Relaxed point defects in Ba2MgTe3 (Pnma)

Each is one defect in a periodic cell, named by the atoms that it adds and removes. Nearby atoms may have rearranged, and its site needn't be the most stable one. Unless it was free, the lattice is the bulk crystal's, which may come from another functional.

One Te vacancy (Ba16Mg8Te23, charge +2), loosely relaxed in r2SCAN:
47
Lattice="0 -9.5808 0 -9.8932 0 0 0 0 -19.227" pbc="T T T"
Ba -2.191 -8.369 -18.359
Ba -2.417 -3.568 -18.429
Mg -5.883 -8.379 -17.919
Te -8.705 -3.58 -17.832
Te -8.578 -8.393 -17.73
Te -4.784 -5.968 -17.199
Te -4.762 -1.181 -17.159
Mg -6.186 -3.567 -16.696
Ba -9.058 -5.927 -15.203
Ba -9.076 -1.238 -15.161
Te -1.723 -8.374 -14.896
Te -1.723 -3.597 -14.897
Te -6.704 -3.582 -13.937
Ba -4.009 -5.917 -13.742
Ba -3.978 -1.281 -13.692
Mg -1.29 -8.374 -12.162
Mg -1.149 -3.609 -12.131
Te -9.707 -6.043 -11.596
Te -9.738 -1.151 -11.573
Te -3.909 -8.381 -11.142
Te -3.675 -3.614 -11.002
Ba -7.292 -3.591 -10.41
Ba -7.419 -8.375 -10.168
Ba -2.634 -6.03 -8.759
Ba -2.635 -1.176 -8.768
Te -6.166 -5.946 -8.165
Te -6.165 -1.23 -8.183
Te -0.165 -3.595 -7.779
Te -0.14 -8.383 -7.707
Mg -8.696 -5.952 -7.023
Mg -8.694 -1.237 -7.033
Ba -5.81 -8.379 -5.485
Ba -5.76 -3.594 -5.442
Te -3.201 -6.032 -5.212
Te -3.204 -1.156 -5.225
Te -8.127 -5.98 -4.317
Te -8.12 -1.205 -4.327
Ba -0.824 -8.381 -4.101
Ba -0.865 -3.588 -4.137
Mg -3.77 -5.978 -2.494
Mg -3.775 -1.204 -2.508
Te -5.104 -3.588 -1.788
Te -5.119 -8.382 -1.598
Te -1.251 -5.975 -1.368
Te -1.253 -1.179 -1.387
Ba -7.673 -5.919 -0.892
Ba -7.682 -1.269 -0.908

One Te vacancy (Ba16Mg8Te23, charge +1, atomic moments summing to 0.2 μB), loosely relaxed in r2SCAN:
47
Lattice="0 -9.5808 0 -9.8932 0 0 0 0 -19.227" pbc="T T T"
Ba -2.199 -8.368 -18.36
Ba -2.354 -3.57 -18.408
Te -8.613 -8.395 -17.776
Te -8.688 -3.595 -17.808
Mg -5.92 -8.38 -17.746
Te -4.77 -5.936 -17.263
Te -4.735 -1.214 -17.229
Mg -6.179 -3.562 -16.669
Ba -8.973 -6.006 -15.097
Ba -9.022 -1.162 -15.058
Te -1.734 -8.372 -14.886
Te -1.737 -3.608 -14.883
Te -6.707 -3.572 -13.925
Ba -4.113 -6.002 -13.751
Ba -4.07 -1.205 -13.695
Mg -1.254 -8.37 -12.156
Mg -1.217 -3.607 -12.146
Te -9.768 -6.004 -11.507
Te -9.795 -1.183 -11.498
Te -3.826 -8.377 -11.08
Te -3.732 -3.606 -11
Ba -7.346 -8.374 -10.375
Ba -7.313 -3.585 -10.421
Ba -2.617 -6.027 -8.788
Ba -2.62 -1.183 -8.789
Te -6.167 -5.964 -8.206
Te -6.167 -1.205 -8.211
Te -0.125 -8.384 -7.726
Te -0.146 -3.593 -7.739
Mg -8.683 -5.974 -7.052
Mg -8.68 -1.214 -7.053
Ba -5.817 -8.382 -5.517
Ba -5.772 -3.592 -5.476
Te -3.21 -6.029 -5.226
Te -3.212 -1.158 -5.233
Te -8.124 -5.981 -4.329
Te -8.117 -1.204 -4.33
Ba -0.823 -8.383 -4.122
Ba -0.868 -3.585 -4.135
Mg -3.775 -5.99 -2.499
Mg -3.775 -1.193 -2.506
Te -5.1 -3.589 -1.83
Te -5.118 -8.382 -1.579
Te -1.244 -5.973 -1.395
Te -1.242 -1.182 -1.404
Ba -7.658 -5.924 -0.875
Ba -7.663 -1.27 -0.883

One Ba vacancy (Ba15Mg8Te24, charge -2), relaxed in r2SCAN:
47
Lattice="0 -9.5808 0 -9.8932 0 0 0 0 -19.227" pbc="T T T"
Ba -2.385 -8.368 -18.405
Ba -2.405 -3.578 -18.424
Te -8.711 -8.393 -17.884
Te -8.692 -3.601 -17.848
Te -4.868 -5.986 -17.391
Te -4.873 -1.191 -17.387
Mg -6.189 -3.59 -16.655
Mg -6.224 -8.375 -16.646
Ba -9.123 -5.995 -15.066
Ba -9.117 -1.186 -15.06
Te -1.899 -3.584 -14.964
Te -1.817 -8.379 -14.921
Te -6.782 -8.37 -13.979
Te -6.76 -3.59 -13.96
Ba -4.186 -6.044 -13.657
Ba -4.194 -1.129 -13.662
Mg -1.302 -3.589 -12.22
Mg -1.163 -8.385 -12.132
Te -9.845 -5.919 -11.54
Te -9.831 -1.266 -11.542
Te -3.679 -8.391 -11.02
Te -3.81 -3.595 -11.023
Ba -7.368 -3.588 -10.378
Ba -2.562 -6.001 -8.852
Ba -2.559 -1.201 -8.849
Te -6.097 -5.98 -8.201
Te -6.1 -1.208 -8.196
Te -0.076 -3.596 -7.697
Te -0.189 -8.387 -7.603
Mg -8.595 -6.047 -7.112
Mg -8.598 -1.148 -7.107
Ba -5.71 -8.39 -5.597
Ba -5.733 -3.599 -5.564
Te -3.09 -5.985 -5.27
Te -3.088 -1.217 -5.269
Te -8.058 -6.016 -4.316
Te -8.058 -1.189 -4.312
Ba -0.774 -8.387 -4.107
Ba -0.745 -3.598 -4.132
Mg -3.685 -5.984 -2.584
Mg -3.684 -1.209 -2.584
Te -5.017 -8.386 -1.896
Te -5.027 -3.595 -1.875
Te -1.198 -5.967 -1.365
Te -1.197 -1.195 -1.363
Ba -7.502 -6.003 -0.826
Ba -7.503 -1.209 -0.822

One Ba vacancy (Ba15Mg8Te24, charge -1, atomic moments summing to 0.6 μB), relaxed in r2SCAN:
47
Lattice="0 -9.5808 0 -9.8932 0 0 0 0 -19.227" pbc="T T T"
Ba -2.389 -8.374 -18.411
Ba -2.392 -3.581 -18.427
Te -8.726 -8.391 -17.865
Te -8.701 -3.603 -17.847
Te -4.873 -5.988 -17.385
Te -4.875 -1.195 -17.384
Mg -6.226 -8.377 -16.648
Mg -6.199 -3.592 -16.648
Ba -9.123 -5.984 -15.091
Ba -9.117 -1.206 -15.084
Te -1.902 -3.586 -14.961
Te -1.82 -8.381 -14.893
Te -6.791 -8.371 -13.972
Te -6.783 -3.593 -13.94
Ba -4.201 -6.022 -13.669
Ba -4.211 -1.153 -13.683
Mg -1.296 -3.582 -12.233
Mg -1.121 -8.372 -12.139
Te -9.839 -5.914 -11.515
Te -9.84 -1.253 -11.506
Te -3.672 -8.392 -11.022
Te -3.794 -3.594 -11.012
Ba -7.36 -3.589 -10.392
Ba -2.54 -5.987 -8.842
Ba -2.555 -1.212 -8.824
Te -6.069 -6.005 -8.193
Te -6.075 -1.183 -8.196
Te -0.06 -3.594 -7.711
Te -0.193 -8.385 -7.634
Mg -8.604 -6.055 -7.132
Mg -8.6 -1.133 -7.132
Ba -5.702 -8.4 -5.542
Ba -5.731 -3.585 -5.526
Te -3.111 -5.98 -5.272
Te -3.099 -1.225 -5.266
Te -8.048 -6.01 -4.349
Te -8.06 -1.189 -4.341
Ba -0.781 -8.387 -4.121
Ba -0.749 -3.597 -4.138
Mg -3.694 -5.984 -2.573
Mg -3.686 -1.21 -2.569
Te -5.023 -8.388 -1.888
Te -5.039 -3.596 -1.874
Te -1.19 -5.974 -1.393
Te -1.185 -1.2 -1.385
Ba -7.511 -6.001 -0.819
Ba -7.514 -1.212 -0.816

One Mg vacancy (Ba16Mg7Te24, charge -2), relaxed in r2SCAN:
47
Lattice="0 -9.5808 0 -9.8932 0 0 0 0 -19.227" pbc="T T T"
Ba -2.505 -8.372 -18.375
Ba -2.445 -3.586 -18.375
Te -8.888 -8.383 -17.869
Te -8.698 -3.595 -17.852
Te -4.861 -5.937 -17.377
Te -4.861 -1.24 -17.372
Mg -6.13 -3.589 -16.713
Ba -8.988 -6.08 -15.181
Ba -8.983 -1.097 -15.19
Te -1.797 -8.38 -14.872
Te -1.765 -3.588 -14.903
Te -6.774 -3.587 -13.954
Ba -4.229 -6.05 -13.863
Te -6.822 -8.379 -13.782
Ba -4.228 -1.14 -13.842
Mg -1.245 -8.377 -12.182
Mg -1.273 -3.589 -12.215
Te -9.822 -5.969 -11.444
Te -9.824 -1.21 -11.45
Te -3.738 -8.395 -10.98
Te -3.778 -3.603 -11.028
Ba -7.325 -3.582 -10.472
Ba -7.327 -8.369 -10.44
Ba -2.556 -5.99 -8.849
Ba -2.554 -1.223 -8.85
Te -6.148 -5.973 -8.229
Te -6.15 -1.196 -8.232
Te -0.079 -8.384 -7.689
Te -0.075 -3.593 -7.694
Mg -8.631 -5.991 -7.01
Mg -8.631 -1.199 -7.008
Ba -5.72 -8.387 -5.523
Ba -5.733 -3.595 -5.51
Te -3.105 -5.993 -5.323
Te -3.103 -1.211 -5.324
Te -8.048 -6.01 -4.295
Te -8.048 -1.192 -4.293
Ba -0.762 -3.599 -4.06
Ba -0.783 -8.388 -4.047
Mg -3.694 -5.968 -2.582
Mg -3.691 -1.221 -2.582
Te -5.027 -8.386 -1.963
Te -5.076 -3.593 -1.968
Te -1.216 -5.966 -1.407
Te -1.213 -1.204 -1.405
Ba -7.47 -6.069 -0.662
Ba -7.464 -1.133 -0.65

One Mg vacancy (Ba16Mg7Te24, charge -1, atomic moments summing to 0.6 μB), relaxed in r2SCAN:
47
Lattice="0 -9.5808 0 -9.8932 0 0 0 0 -19.227" pbc="T T T"
Ba -2.467 -3.583 -18.379
Ba -2.633 -8.372 -18.346
Te -8.713 -3.593 -17.846
Te -8.662 -8.381 -17.75
Te -4.909 -5.938 -17.371
Te -4.896 -1.24 -17.367
Mg -6.158 -3.586 -16.698
Ba -9.055 -5.985 -15.136
Ba -9.047 -1.197 -15.128
Te -1.794 -8.385 -14.911
Te -1.803 -3.59 -14.91
Te -6.83 -8.374 -13.978
Ba -4.209 -6.023 -13.87
Te -6.779 -3.593 -13.931
Ba -4.215 -1.173 -13.864
Mg -1.272 -8.385 -12.207
Mg -1.284 -3.594 -12.211
Te -9.834 -5.986 -11.483
Te -9.833 -1.206 -11.479
Te -3.794 -8.395 -11.051
Te -3.778 -3.604 -11.029
Ba -7.361 -8.379 -10.466
Ba -7.333 -3.588 -10.441
Ba -2.575 -6.005 -8.854
Ba -2.575 -1.213 -8.848
Te -6.148 -5.988 -8.231
Te -6.146 -1.189 -8.229
Te -0.094 -8.387 -7.713
Te -0.087 -3.597 -7.701
Mg -8.638 -5.995 -7.015
Mg -8.637 -1.201 -7.015
Ba -5.715 -8.385 -5.518
Ba -5.715 -3.593 -5.521
Te -3.084 -5.991 -5.302
Te -3.083 -1.202 -5.295
Te -8.044 -5.991 -4.296
Te -8.045 -1.204 -4.296
Ba -0.754 -8.386 -4.074
Ba -0.757 -3.592 -4.048
Mg -3.656 -5.991 -2.569
Mg -3.653 -1.188 -2.561
Te -5.023 -8.378 -1.931
Te -5.008 -3.588 -1.947
Te -1.18 -6.021 -1.336
Te -1.173 -1.136 -1.325
Ba -7.421 -5.996 -0.707
Ba -7.417 -1.193 -0.705

One interstitial Te atom (Ba16Mg8Te25, charge -2), loosely relaxed in r2SCAN:
49
Lattice="0 -9.5808 0 -9.8932 0 0 0 0 -19.227" pbc="T T T"
Ba -2.588 -8.287 -18.681
Ba -2.551 -3.66 -18.621
Te -8.793 -8.203 -17.853
Te -8.806 -3.783 -17.858
Te -5.384 -1.202 -17.541
Te -4.873 -5.977 -17.301
Te -1.759 -1.171 -16.874
Mg -6.333 -8.317 -16.684
Mg -6.355 -3.648 -16.672
Ba -8.98 -5.991 -15.011
Ba -9.021 -1.173 -15.009
Te -1.631 -3.875 -14.569
Te -1.614 -8.109 -14.484
Ba -3.849 -1.214 -14.2
Te -6.608 -8.401 -13.92
Te -6.645 -3.571 -13.904
Ba -4.09 -5.986 -13.595
Mg -1.148 -8.308 -11.871
Mg -1.147 -3.669 -11.945
Te -9.719 -1.203 -11.333
Te -9.615 -5.98 -11.128
Te -3.711 -8.392 -10.851
Te -3.699 -3.602 -10.892
Ba -7.2 -8.406 -10.459
Ba -7.205 -3.552 -10.458
Ba -2.535 -5.991 -8.75
Ba -2.527 -1.222 -8.802
Te -6.11 -5.979 -8.244
Te -6.125 -1.191 -8.219
Te -0.042 -8.404 -7.7
Te -0.049 -3.573 -7.695
Mg -8.615 -5.987 -7.119
Mg -8.608 -1.202 -7.031
Ba -5.759 -8.375 -5.582
Ba -5.755 -3.607 -5.573
Te -3.137 -5.997 -5.354
Te -3.162 -1.202 -5.389
Te -8.067 -5.992 -4.388
Te -8.029 -1.206 -4.318
Ba -0.785 -8.398 -4.189
Ba -0.788 -3.581 -4.194
Mg -3.75 -5.988 -2.662
Mg -3.826 -1.2 -2.694
Te -5.149 -8.377 -2.026
Te -5.135 -3.602 -2.008
Te -1.199 -5.973 -1.603
Te -1.305 -1.192 -1.642
Ba -7.542 -5.995 -0.844
Ba -7.821 -1.207 -0.699

One interstitial Ba atom (Ba17Mg8Te24, charge +2), relaxed in r2SCAN:
49
Lattice="0 -9.5808 0 -9.8932 0 0 0 0 -19.227" pbc="T T T"
Ba -2.791 -8.106 -18.764
Ba -2.8 -3.843 -18.769
Te -8.71 -8.421 -17.813
Te -8.708 -3.569 -17.817
Te -5.022 -5.986 -17.269
Te -4.792 -1.194 -17.315
Ba -1.132 -1.201 -17.153
Mg -6.241 -8.439 -16.583
Mg -6.234 -3.535 -16.579
Ba -9.069 -5.983 -15.106
Te -1.748 -3.566 -14.857
Te -1.731 -8.41 -14.843
Ba -8.778 -1.212 -14.49
Te -6.644 -8.293 -13.862
Te -6.63 -3.677 -13.852
Ba -4.016 -5.991 -13.612
Ba -4.09 -1.194 -13.552
Mg -1.227 -8.381 -12.066
Mg -1.233 -3.594 -12.073
Te -9.771 -5.985 -11.521
Te -9.814 -1.2 -11.286
Te -3.73 -8.395 -10.951
Te -3.729 -3.594 -10.949
Ba -7.296 -8.34 -10.352
Ba -7.296 -3.612 -10.346
Ba -2.517 -5.996 -8.812
Ba -2.577 -1.21 -8.725
Te -6.11 -5.984 -8.232
Te -6.124 -1.186 -8.241
Te -0.054 -8.379 -7.761
Te -0.057 -3.6 -7.754
Mg -8.616 -5.992 -7.055
Mg -8.63 -1.199 -7.075
Ba -5.759 -8.39 -5.603
Ba -5.764 -3.588 -5.607
Te -3.12 -5.989 -5.405
Te -3.127 -1.206 -5.295
Te -8.059 -5.995 -4.334
Te -8.099 -1.2 -4.338
Ba -0.778 -8.384 -4.236
Ba -0.772 -3.593 -4.23
Mg -3.794 -5.989 -2.788
Mg -3.792 -1.196 -2.657
Te -5.156 -8.359 -1.992
Te -5.162 -3.614 -2.005
Te -1.259 -5.979 -1.565
Te -1.332 -1.183 -1.355
Ba -7.541 -1.203 -0.905
Ba -7.603 -5.997 -0.845

One interstitial Ba atom (Ba17Mg8Te24, charge +1, atomic moments summing to 0.4 μB), loosely relaxed in r2SCAN:
49
Lattice="0 -9.5808 0 -9.8932 0 0 0 0 -19.227" pbc="T T T"
Ba -2.84 -7.967 -18.761
Ba -2.895 -3.96 -18.8
Te -8.72 -8.427 -17.807
Te -8.694 -3.561 -17.811
Te -4.805 -1.194 -17.296
Te -5.097 -5.99 -17.164
Ba -1.202 -1.234 -17.227
Mg -6.246 -8.46 -16.583
Mg -6.227 -3.515 -16.575
Ba -9.026 -5.977 -15.122
Te -1.727 -8.4 -14.846
Te -1.753 -3.591 -14.848
Ba -8.792 -1.196 -14.569
Te -6.647 -8.318 -13.843
Te -6.639 -3.646 -13.834
Ba -4.044 -5.995 -13.643
Ba -4.089 -1.196 -13.576
Mg -1.221 -8.378 -12.087
Mg -1.227 -3.599 -12.086
Te -9.765 -5.986 -11.509
Te -9.809 -1.201 -11.315
Te -3.721 -8.396 -10.949
Te -3.722 -3.595 -10.945
Ba -7.296 -8.344 -10.363
Ba -7.295 -3.606 -10.356
Ba -2.521 -5.998 -8.79
Ba -2.569 -1.207 -8.738
Te -6.113 -5.984 -8.241
Te -6.13 -1.185 -8.242
Te -0.058 -8.377 -7.757
Te -0.055 -3.599 -7.751
Mg -8.616 -5.992 -7.05
Mg -8.636 -1.196 -7.067
Ba -5.752 -8.384 -5.587
Ba -5.762 -3.589 -5.599
Te -3.137 -5.986 -5.35
Te -3.126 -1.205 -5.313
Te -8.036 -5.994 -4.349
Te -8.09 -1.196 -4.347
Ba -0.777 -8.379 -4.184
Ba -0.767 -3.595 -4.181
Mg -3.738 -5.99 -2.673
Mg -3.784 -1.193 -2.656
Te -5.182 -3.591 -2.054
Te -5.166 -8.381 -2.034
Te -1.133 -5.973 -1.588
Te -1.309 -1.189 -1.411
Ba -7.533 -1.211 -0.892
Ba -7.551 -6.009 -0.825

One interstitial Mg atom (Ba16Mg9Te24, charge +2), relaxed in r2SCAN:
49
Lattice="0 -9.5808 0 -9.8932 0 0 0 0 -19.227" pbc="T T T"
Ba -2.663 -8.2 -18.468
Ba -2.678 -3.768 -18.471
Mg -0.105 -1.229 -18.064
Te -8.724 -8.449 -17.869
Te -8.707 -3.576 -17.887
Te -4.877 -1.199 -17.365
Te -5.122 -5.993 -17.323
Mg -6.251 -8.476 -16.563
Mg -6.248 -3.505 -16.557
Ba -9.107 -5.982 -15.068
Te -1.787 -8.427 -14.98
Te -1.791 -3.513 -15.005
Ba -9.014 -1.19 -14.653
Te -6.741 -8.33 -13.885
Te -6.738 -3.62 -13.874
Ba -4.097 -5.983 -13.703
Ba -4.137 -1.184 -13.674
Mg -1.275 -8.372 -12.193
Mg -1.274 -3.586 -12.204
Te -9.822 -5.978 -11.554
Te -9.859 -1.193 -11.372
Te -3.752 -8.394 -11.018
Te -3.747 -3.591 -11.025
Ba -7.316 -8.353 -10.382
Ba -7.319 -3.594 -10.376
Ba -2.511 -5.994 -8.862
Ba -2.555 -1.204 -8.795
Te -6.087 -5.978 -8.246
Te -6.094 -1.189 -8.231
Te -0.047 -8.381 -7.761
Te -0.043 -3.597 -7.753
Mg -8.591 -5.992 -7.084
Mg -8.607 -1.198 -7.074
Ba -5.669 -8.391 -5.58
Ba -5.678 -3.593 -5.586
Te -3.051 -5.992 -5.372
Te -3.023 -1.21 -5.261
Te -7.989 -6 -4.359
Te -8.038 -1.202 -4.337
Ba -0.714 -8.355 -4.197
Ba -0.703 -3.63 -4.187
Mg -3.616 -5.997 -2.705
Mg -3.695 -1.213 -2.628
Te -4.986 -8.36 -1.951
Te -4.997 -3.638 -1.953
Te -1.171 -5.984 -1.408
Te -1.228 -1.195 -1.285
Ba -7.233 -1.209 -1.01
Ba -7.509 -6.019 -0.938

One interstitial Mg atom (Ba16Mg9Te24, charge +1, atomic moments summing to 0.3 μB), loosely relaxed in r2SCAN:
49
Lattice="0 -9.5808 0 -9.8932 0 0 0 0 -19.227" pbc="T T T"
Ba -2.582 -8.281 -18.445
Ba -2.582 -3.671 -18.405
Mg -0.244 -1.215 -18.059
Te -8.693 -8.435 -17.906
Te -8.694 -3.578 -17.92
Te -4.899 -1.199 -17.356
Te -5.042 -5.991 -17.325
Mg -6.243 -8.447 -16.583
Mg -6.254 -3.53 -16.587
Ba -9.121 -5.988 -15.08
Te -1.828 -8.353 -14.914
Te -1.819 -3.607 -14.913
Ba -9.13 -1.181 -14.8
Te -6.771 -8.37 -13.895
Te -6.776 -3.592 -13.897
Ba -4.157 -5.987 -13.689
Ba -4.135 -1.192 -13.697
Mg -1.272 -8.355 -12.178
Mg -1.267 -3.612 -12.175
Te -9.792 -5.986 -11.494
Te -9.853 -1.194 -11.406
Te -3.756 -8.392 -10.999
Te -3.755 -3.596 -11.002
Ba -7.321 -8.366 -10.398
Ba -7.321 -3.586 -10.399
Ba -2.522 -6 -8.847
Ba -2.549 -1.205 -8.812
Te -6.096 -5.977 -8.247
Te -6.098 -1.192 -8.238
Te -0.049 -8.384 -7.752
Te -0.043 -3.595 -7.748
Mg -8.596 -5.992 -7.078
Mg -8.602 -1.198 -7.073
Ba -5.668 -8.392 -5.577
Ba -5.673 -3.593 -5.577
Te -3.052 -5.994 -5.357
Te -3.039 -1.21 -5.307
Te -7.993 -5.996 -4.357
Te -8.008 -1.202 -4.354
Ba -0.717 -8.367 -4.17
Ba -0.711 -3.616 -4.165
Mg -3.599 -5.992 -2.666
Mg -3.659 -1.212 -2.64
Te -4.972 -8.37 -1.956
Te -4.97 -3.623 -1.941
Te -1.139 -1.194 -1.455
Te -1.156 -5.977 -1.392
Ba -7.277 -1.209 -0.965
Ba -7.49 -6.017 -0.902

Te in place of one Ba atom (Ba15Mg8Te25, charge +2), relaxed in r2SCAN:
48
Lattice="0 -9.5808 0 -9.8932 0 0 0 0 -19.227" pbc="T T T"
Ba -2.431 -3.589 -18.46
Ba -2.429 -8.383 -18.386
Te -8.755 -3.608 -17.912
Te -8.796 -8.394 -17.803
Te -4.935 -6.037 -17.324
Te -4.95 -1.161 -17.316
Mg -6.256 -3.604 -16.707
Mg -6.331 -8.382 -16.595
Ba -9.216 -5.9 -15.246
Ba -9.194 -1.297 -15.24
Te -1.949 -3.579 -14.955
Te -1.822 -8.393 -14.736
Te -6.852 -3.608 -13.995
Te -7.054 -8.379 -13.784
Ba -4.239 -5.971 -13.787
Ba -4.263 -1.22 -13.782
Mg -0.014 -8.394 -12.602
Mg -1.335 -3.585 -12.245
Te -0.003 -5.921 -11.438
Te -9.829 -1.284 -11.434
Te -3.87 -8.391 -11.12
Te -3.83 -3.583 -10.973
Ba -7.39 -3.614 -10.564
Te -6.498 -8.392 -10.218
Ba -2.425 -1.235 -8.855
Ba -2.44 -5.95 -8.841
Te -6.116 -6.263 -8.397
Te -6.122 -0.934 -8.395
Te -0.154 -8.374 -7.735
Te -9.808 -3.592 -7.748
Mg -8.66 -6.073 -7.078
Mg -8.664 -1.108 -7.082
Ba -5.703 -8.397 -5.355
Te -3.19 -1.258 -5.356
Te -3.204 -5.943 -5.345
Ba -5.769 -3.587 -5.191
Te -8.081 -6.028 -4.378
Te -8.089 -1.173 -4.377
Ba -0.861 -8.396 -4.123
Ba -0.794 -3.601 -4.113
Mg -3.698 -6 -2.567
Mg -3.694 -1.206 -2.577
Te -5.028 -8.396 -1.871
Te -5.05 -3.599 -1.803
Te -1.207 -5.998 -1.421
Te -1.207 -1.189 -1.424
Ba -7.556 -6.046 -0.8
Ba -7.56 -1.179 -0.802

Te in place of one Ba atom (Ba15Mg8Te25, charge -2), loosely relaxed in r2SCAN:
48
Lattice="0 -9.5808 0 -9.8932 0 0 0 0 -19.227" pbc="T T T"
Ba -2.347 -3.601 -18.501
Ba -2.269 -8.373 -18.411
Te -8.619 -8.422 -17.871
Te -8.628 -3.631 -17.924
Te -4.793 -5.981 -17.305
Te -4.792 -1.235 -17.292
Mg -6.115 -8.397 -16.709
Mg -6.162 -3.608 -16.683
Ba -9.052 -6.005 -15.187
Ba -9.053 -1.213 -15.184
Te -1.777 -3.605 -14.962
Te -1.783 -8.397 -14.939
Te -6.728 -8.395 -13.972
Te -6.753 -3.608 -13.956
Ba -4.121 -6 -13.72
Ba -4.124 -1.224 -13.703
Mg -1.244 -8.404 -12.219
Mg -1.245 -3.615 -12.224
Te -9.793 -6.024 -11.606
Te -9.792 -1.207 -11.604
Te -3.721 -8.407 -11.04
Te -3.717 -3.646 -11.033
Ba -7.298 -8.367 -10.403
Ba -7.401 -3.625 -10.41
Ba -2.495 -6.049 -8.754
Ba -2.535 -1.225 -8.794
Te -6.123 -1.233 -8.404
Te -6.092 -5.968 -8.324
Te -0.053 -8.441 -7.792
Te -0.093 -3.622 -7.799
Mg -8.574 -1.27 -7.117
Mg -8.222 -6.485 -6.658
Ba -5.462 -3.531 -5.834
Te -3.175 -1.077 -5.356
Te -3.144 -6.043 -5.325
Te -7.987 -1.56 -4.388
Te -7.546 -8.077 -4.236
Te -7.968 -5.039 -4.236
Ba -0.958 -8.402 -4.145
Ba -1.083 -3.54 -4.139
Mg -3.718 -6.073 -2.638
Mg -3.724 -1.131 -2.649
Te -4.897 -3.59 -1.86
Te -4.835 -8.41 -1.523
Te -1.165 -6.005 -1.432
Te -1.168 -1.18 -1.414
Ba -7.47 -6.083 -0.975
Ba -7.475 -1.203 -0.954

Te in place of one Ba atom (Ba15Mg8Te25, charge -4), loosely relaxed in r2SCAN:
48
Lattice="0 -9.5808 0 -9.8932 0 0 0 0 -19.227" pbc="T T T"
Ba -2.283 -3.5 -18.366
Ba -2.273 -8.351 -18.328
Te -8.694 -8.314 -18.034
Te -8.641 -3.576 -17.918
Te -4.717 -5.9 -17.701
Te -4.797 -1.162 -17.533
Mg -6.124 -8.266 -17.034
Mg -6.116 -3.582 -16.784
Ba -9.075 -5.93 -15.131
Te -1.822 -3.534 -14.968
Te -1.696 -8.378 -14.876
Te -6.541 -8.087 -14.44
Ba -8.806 -1.112 -14.4
Te -6.61 -3.745 -14.138
Ba -4.075 -5.997 -13.728
Ba -4.229 -1.072 -13.468
Mg -1.501 -3.726 -12.208
Mg -1.228 -8.295 -12.059
Te -6.948 -0.57 -11.576
Te -9.812 -5.896 -11.544
Te -0.583 -1.336 -11.374
Te -3.714 -8.177 -10.958
Te -3.951 -3.762 -10.961
Ba -7.442 -3.529 -10.361
Ba -2.844 -1.164 -8.883
Ba -2.594 -5.96 -8.781
Te -6.117 -5.949 -8.067
Te -6.142 -1.26 -7.917
Te -0.257 -8.369 -7.551
Te -0.149 -3.571 -7.609
Mg -8.641 -6.027 -7.099
Mg -8.694 -1.126 -7.047
Ba -5.74 -8.37 -5.535
Ba -5.757 -3.606 -5.447
Te -3.105 -5.963 -5.201
Te -3.071 -1.18 -5.234
Te -8.118 -5.996 -4.296
Te -8.123 -1.17 -4.245
Ba -0.808 -8.352 -4.051
Ba -0.788 -3.574 -4.084
Mg -3.681 -1.163 -2.558
Mg -3.682 -5.945 -2.503
Te -5.023 -8.357 -1.921
Te -5.022 -3.537 -1.919
Te -1.196 -1.144 -1.363
Te -1.189 -5.921 -1.349
Ba -7.501 -5.928 -0.893
Ba -7.506 -1.187 -0.812

Te in place of one Ba atom (Ba15Mg8Te25, charge +1, atomic moments summing to 0.6 μB), loosely relaxed in r2SCAN:
48
Lattice="0 -9.5808 0 -9.8932 0 0 0 0 -19.227" pbc="T T T"
Ba -2.471 -3.57 -18.499
Ba -2.458 -8.366 -18.384
Te -8.815 -8.399 -17.868
Te -8.76 -3.614 -17.942
Te -4.948 -6.036 -17.317
Te -4.964 -1.145 -17.312
Mg -6.251 -3.597 -16.746
Mg -6.384 -8.373 -16.577
Ba -9.26 -5.91 -15.283
Ba -9.226 -1.28 -15.278
Te -2.017 -3.579 -15.024
Te -1.87 -8.403 -14.765
Te -6.866 -3.608 -14.06
Te -7.073 -8.367 -13.83
Ba -4.271 -6.019 -13.714
Ba -4.307 -1.184 -13.725
Mg -9.837 -8.385 -12.664
Mg -1.433 -3.581 -12.324
Te -0.103 -5.91 -11.525
Te -0.05 -1.283 -11.519
Te -3.875 -3.595 -11.009
Te -3.92 -8.395 -10.905
Ba -7.519 -3.617 -10.704
Te -6.367 -8.39 -9.55
Ba -2.425 -1.273 -8.861
Ba -2.443 -5.963 -8.845
Te -6.119 -5.739 -8.313
Te -6.126 -1.444 -8.318
Te -9.851 -8.388 -7.759
Te -0.047 -3.604 -7.725
Mg -8.633 -5.984 -7.032
Mg -8.639 -1.218 -7.034
Ba -5.714 -8.385 -5.489
Te -3.103 -6.017 -5.333
Ba -5.655 -3.599 -5.329
Te -3.104 -1.185 -5.345
Te -8.03 -5.989 -4.34
Te -8.023 -1.216 -4.342
Ba -0.754 -8.388 -4.133
Ba -0.779 -3.596 -4.096
Mg -3.666 -6.023 -2.589
Mg -3.668 -1.182 -2.6
Te -5.049 -8.395 -1.938
Te -5.006 -3.602 -1.869
Te -1.198 -6.004 -1.398
Te -1.2 -1.154 -1.401
Ba -7.52 -6.049 -0.819
Ba -7.522 -1.19 -0.819
